Relaxed surfaces of CdAl2PoTe3 (P1)

Miller indices refer to the conventional cell with roughly a = 6.1 Å, b = 6.1 Å, c = 7.3 Å, alpha = 114.9°, beta = 114.9°, gamma = 90.0°. A slab's termination, or an adsorbate's site, needn't be the most stable one. Unless it was free, the lattice is the bulk crystal's, which may come from another functional.

A (001) slab (12 Al, 6 Cd, 6 Po and 18 Te atoms), relaxed in r2SCAN+rVV10 with the first 24 atoms held:
42
Lattice="8.6315 0 0 0.0492 8.6836 0 0 0 31.9241" pbc="T T F"
Te 4.466 2.303 11.721
Te 0.175 6.644 11.721
Po 8.457 2.07 11.793
Po 4.166 6.412 11.793
Al 2.214 2.192 13.038
Al 6.555 6.534 13.038
Te 6.385 0.12 14.333
Te 6.659 4.258 14.323
Te 2.094 4.461 14.333
Te 2.368 8.6 14.323
Cd 0.045 0.035 15.945
Al 4.352 0.007 15.948
Al 0.061 4.349 15.948
Cd 4.386 4.377 15.945
Po 4.161 2.081 17.641
Te 0.171 2.314 17.569
Po 8.501 6.423 17.641
Te 4.511 6.655 17.569
Al 6.55 2.203 18.886
Al 2.259 6.545 18.886
Te 2.089 0.131 20.181
Te 2.363 4.269 20.171
Te 6.43 4.472 20.181
Te 6.704 8.611 20.171
Te 6.203 4.375 8.212
Te 6.756 8.657 8.222
Te 2.091 0.035 8.476
Te 2.194 4.301 8.478
Al 2.167 6.511 9.712
Cd 4.62 0.132 9.941
Cd 8.295 4.245 9.926
Al 8.509 0.095 9.962
Al 4.414 4.235 9.963
Al 4.49 4.459 21.923
Cd 8.592 4.691 21.949
Cd 4.549 8.384 21.948
Al 8.643 8.588 21.918
Al 2.215 2.198 22.078
Te 4.407 2.239 23.375
Po 8.637 2.154 23.503
Te 0.114 6.784 23.665
Po 4.394 6.288 23.771

A (001) slab (16 Al, 8 Cd, 8 Po and 24 Te atoms), relaxed in r2SCAN+rVV10 with the first 18 atoms held:
56
Lattice="8.6315 0 0 0.0492 8.6836 0 0 0 37.7722" pbc="T T F"
Cd 0.045 0.035 15.945
Al 4.352 0.007 15.948
Al 0.061 4.349 15.948
Cd 4.386 4.377 15.945
Po 4.161 2.081 17.641
Te 0.171 2.314 17.569
Po 8.501 6.423 17.641
Te 4.511 6.655 17.569
Al 6.55 2.203 18.886
Al 2.259 6.545 18.886
Te 2.089 0.131 20.181
Te 2.363 4.269 20.171
Te 6.43 4.472 20.181
Te 6.704 8.611 20.171
Al 0.056 0.018 21.796
Cd 4.381 0.046 21.793
Cd 0.09 4.388 21.793
Al 4.397 4.36 21.796
Te 6.684 0.038 8.049
Te 6.218 4.33 8.061
Te 2.096 0.079 8.303
Te 2.237 4.284 8.319
Al 2.228 6.529 9.506
Cd 8.336 4.211 9.748
Cd 4.615 0.142 9.799
Al 8.504 0.161 9.777
Al 4.441 4.177 9.829
Te 0.18 6.668 11.41
Te 4.487 2.271 11.644
Po 4.182 6.373 11.593
Po 8.424 2.088 11.698
Al 2.205 2.188 12.92
Al 6.615 6.543 12.937
Te 6.394 0.11 14.286
Te 6.655 4.281 14.275
Te 2.094 4.454 14.298
Te 2.361 8.605 14.293
Po 8.501 2.097 23.538
Te 4.497 2.322 23.459
Po 4.216 6.443 23.537
Te 0.225 6.662 23.461
Al 6.608 6.555 24.803
Al 2.258 2.214 24.863
Te 2.152 4.519 26.115
Te 2.407 8.588 26.11
Te 6.422 0.11 26.325
Te 6.71 4.315 26.321
Al 0.262 4.486 27.944
Al 4.296 8.586 27.945
Cd 4.253 4.701 27.982
Cd 0.309 8.4 27.977
Al 6.566 2.207 28.129
Te 0.159 2.259 29.389
Po 4.322 2.158 29.521
Te 4.385 6.79 29.708
Po 0.176 6.307 29.809
